Relaxed structures: P6/mmm VB2(10-11) on P-3m1 CaMg2Sb2(0001)

6 cells of VB2(10-11) on 4 of CaMg2Sb2(0001), with [10-1-2] along [1-100]; the film is strained by +3.9% and +1.6% in the plane and −0.7% along its normal. The learned potential PET-MAD placed the film on the substrate, for up to three pairs of terminations. DFT then relaxed up to 6 Å on each side of the interface, with the rest of the substrate held and the rest of the film rigid, and the same atoms of each slab alone.

The interface (72 B, 12 Ca, 24 Mg, 24 Sb and 36 V atoms), relaxed in r2SCAN+rVV10:
168
Lattice="0 8.0572 0 -9.3036 0 0 0 0 46.08" pbc="T T F"
Mg -6.981 1.347 6.862
Mg -2.329 1.347 6.862
Mg -4.655 5.376 6.862
Mg -0.003 5.376 6.862
Sb -4.653 2.689 7.456
Sb -0.001 2.689 7.456
Sb -6.979 6.717 7.456
Sb -2.327 6.717 7.456
Ca -9.3 0.002 9.413
Ca -4.648 0.002 9.413
Ca -6.974 4.031 9.413
Ca -2.322 4.031 9.413
Sb -6.978 1.343 11.239
Sb -2.326 1.343 11.239
Sb -4.652 5.371 11.239
Sb 0 5.371 11.239
Mg -4.652 2.686 12.167
Mg 0 2.686 12.167
Mg -6.978 6.714 12.167
Mg -2.326 6.714 12.167
Mg -6.978 1.343 14.145
Mg -2.326 1.343 14.145
Mg -4.652 5.371 14.145
Mg 0 5.371 14.145
Sb -4.652 2.686 15.072
Sb 0 2.686 15.072
Sb -6.978 6.714 15.072
Sb -2.326 6.714 15.072
Ca -4.652 0 16.925
Ca 0 0 16.925
Ca -6.978 4.029 16.925
Ca -2.326 4.029 16.925
Sb -6.978 1.343 18.777
Sb -2.326 1.343 18.777
Sb -4.652 5.371 18.777
Sb 0 5.371 18.777
Mg -4.652 2.686 19.704
Mg 0 2.686 19.704
Mg -6.978 6.714 19.704
Mg -2.326 6.714 19.704
Mg -6.978 1.343 21.683
Mg -2.326 1.343 21.683
Mg -4.652 5.371 21.683
Mg 0 5.371 21.683
Sb -4.635 2.677 22.607
Sb -0.017 2.677 22.607
Sb -6.978 6.719 22.578
Sb -2.326 6.698 22.635
Ca -6.978 4.039 24.366
Ca -4.636 8.037 24.434
Ca -0.018 8.036 24.433
Ca -2.327 3.964 24.508
Sb -6.98 1.294 26.051
Sb -9.229 5.363 26.223
Sb -4.728 5.364 26.225
Sb -2.328 1.346 26.678
Mg -2.326 6.638 26.846
Mg -9.049 2.729 27.104
Mg -4.912 2.729 27.103
Mg -6.98 6.781 27.128
B -6.981 3.716 28.974
B -8.543 7.743 28.996
B -5.42 7.743 28.996
B -2.33 7.685 29.008
B -3.866 3.72 29.062
B -0.793 3.72 29.061
V -6.981 1.373 29.277
V -8.566 5.408 29.311
V -5.397 5.408 29.311
V -3.834 1.381 29.358
V -0.825 1.381 29.358
B -8.53 3.119 29.448
B -5.433 3.119 29.448
V -2.33 5.398 29.428
B -3.885 7.14 29.442
B -0.775 7.14 29.442
B -2.33 3.14 29.485
B -6.981 7.153 29.456
B -8.53 1.981 30.845
B -5.433 1.981 30.845
B -6.981 6.008 30.842
B -2.33 1.983 30.876
B -3.885 6.021 30.869
B -0.775 6.021 30.869
V -6.981 3.728 31.205
V -3.899 3.72 31.247
V -0.76 3.72 31.247
V -8.526 7.762 31.217
V -5.437 7.762 31.217
V -2.33 7.754 31.235
B -6.981 1.421 31.506
B -3.882 1.42 31.525
B -0.777 1.42 31.525
B -8.529 5.451 31.516
B -5.434 5.451 31.516
B -2.33 5.455 31.539
B -6.981 0.278 32.819
B -3.881 0.276 32.825
B -0.778 0.276 32.825
B -8.528 4.306 32.824
B -5.435 4.306 32.824
B -2.33 4.305 32.832
V -6.981 6.041 33.148
V -8.529 2.018 33.154
V -5.434 2.018 33.154
V -2.33 2.018 33.155
V -3.885 6.043 33.16
V -0.774 6.043 33.16
B -6.981 3.746 33.468
B -3.88 3.746 33.468
B -0.779 3.746 33.468
B -8.532 7.774 33.468
B -5.431 7.774 33.468
B -2.33 7.774 33.468
B -6.982 2.599 34.77
B -3.88 2.599 34.77
B -0.779 2.599 34.77
B -8.532 6.628 34.77
B -5.431 6.628 34.77
B -2.33 6.628 34.77
V -6.981 0.303 35.092
V -3.88 0.303 35.092
V -0.779 0.303 35.092
V -8.532 4.331 35.092
V -5.431 4.331 35.092
V -2.33 4.331 35.092
B -8.533 2.049 35.407
B -5.431 2.049 35.407
B -2.33 2.049 35.407
B -6.982 6.078 35.407
B -3.881 6.078 35.407
B -0.779 6.078 35.407
B -8.532 0.911 36.715
B -5.431 0.911 36.715
B -2.329 0.911 36.715
B -6.981 4.94 36.715
B -3.88 4.94 36.715
B -0.779 4.94 36.715
V -6.98 2.645 36.997
V -3.879 2.645 36.997
V -0.778 2.645 36.997
V -8.531 6.674 36.997
V -5.43 6.674 36.997
V -2.329 6.674 36.997
B -6.981 0.351 37.37
B -3.88 0.351 37.37
B -0.779 0.351 37.37
B -8.532 4.38 37.37
B -5.431 4.38 37.37
B -2.329 4.38 37.37
V -8.533 1.002 38.859
V -5.432 1.002 38.859
V -2.33 1.002 38.859
B -8.531 3.288 38.857
B -5.43 3.288 38.857
B -2.329 3.288 38.857
V -6.982 5.031 38.859
V -3.881 5.031 38.859
V -0.78 5.031 38.859
B -6.981 7.316 38.857
B -3.879 7.316 38.857
B -0.778 7.316 38.857
B -6.981 2.659 39.249
B -3.88 2.659 39.249
B -0.779 2.659 39.249
B -8.532 6.688 39.249
B -5.431 6.688 39.249
B -2.33 6.688 39.249

The strained slab of P6/mmm VB2(10-11) alone (72 B and 36 V atoms), relaxed in r2SCAN+rVV10:
108
Lattice="0 8.0572 0 -9.3036 0 0 0 0 24" pbc="T T F"
B -6.98 3.684 6.869
B -3.879 3.684 6.869
B -0.778 3.684 6.869
B -8.531 7.713 6.869
B -5.43 7.713 6.869
B -2.329 7.713 6.869
B -8.531 3.082 7.227
B -5.43 3.082 7.227
B -2.329 3.082 7.227
B -6.98 7.11 7.227
B -3.879 7.11 7.227
B -0.778 7.11 7.227
V -6.98 1.35 7.252
V -3.879 1.35 7.252
V -0.778 1.35 7.252
V -8.531 5.378 7.252
V -5.43 5.378 7.252
V -2.329 5.378 7.252
B -8.531 1.99 8.729
B -5.43 1.99 8.729
B -2.329 1.99 8.729
B -6.98 6.018 8.729
B -3.879 6.018 8.729
B -0.778 6.018 8.729
V -6.98 3.723 9.117
V -3.879 3.723 9.117
V -0.778 3.723 9.117
V -8.531 7.751 9.117
V -5.43 7.751 9.117
V -2.329 7.751 9.117
B -6.98 1.419 9.405
B -3.879 1.419 9.405
B -0.778 1.419 9.405
B -8.531 5.448 9.405
B -5.43 5.448 9.405
B -2.329 5.448 9.405
B -6.98 0.273 10.702
B -3.879 0.273 10.702
B -0.778 0.273 10.702
B -8.531 4.302 10.702
B -5.43 4.302 10.702
B -2.329 4.302 10.702
V -8.531 2.01 11.034
V -5.43 2.01 11.034
V -2.329 2.01 11.034
V -6.98 6.039 11.034
V -3.879 6.039 11.034
V -0.778 6.039 11.034
B -6.98 3.741 11.346
B -3.879 3.741 11.346
B -0.778 3.741 11.346
B -8.531 7.77 11.346
B -5.43 7.77 11.346
B -2.329 7.77 11.346
B -6.98 2.595 12.648
B -3.879 2.595 12.648
B -0.778 2.595 12.648
B -8.531 6.624 12.648
B -5.43 6.624 12.648
B -2.329 6.624 12.648
V -6.98 0.298 12.97
V -3.879 0.298 12.97
V -0.778 0.298 12.97
V -8.531 4.327 12.97
V -5.43 4.327 12.97
V -2.328 4.327 12.97
B -8.531 2.045 13.286
B -5.43 2.045 13.286
B -2.329 2.045 13.286
B -6.981 6.073 13.286
B -3.879 6.073 13.286
B -0.778 6.073 13.286
B -8.531 0.907 14.594
B -5.429 0.907 14.594
B -2.328 0.907 14.594
B -6.98 4.936 14.594
B -3.879 4.936 14.594
B -0.778 4.936 14.594
V -6.979 2.641 14.876
V -3.878 2.641 14.876
V -0.777 2.641 14.876
V -8.53 6.669 14.876
V -5.429 6.669 14.876
V -2.327 6.669 14.876
B -6.98 0.346 15.249
B -3.879 0.346 15.249
B -0.778 0.346 15.249
B -8.531 4.375 15.249
B -5.429 4.375 15.249
B -2.328 4.375 15.249
V -8.532 0.998 16.737
V -5.431 0.998 16.737
V -2.329 0.998 16.737
B -8.53 3.284 16.735
B -5.429 3.284 16.735
B -2.328 3.284 16.735
V -6.981 5.026 16.737
V -3.88 5.026 16.737
V -0.779 5.026 16.737
B -6.979 7.312 16.735
B -3.878 7.312 16.735
B -0.777 7.312 16.735
B -6.98 2.655 17.128
B -3.879 2.655 17.128
B -0.778 2.655 17.128
B -8.531 6.683 17.128
B -5.43 6.683 17.128
B -2.328 6.683 17.128
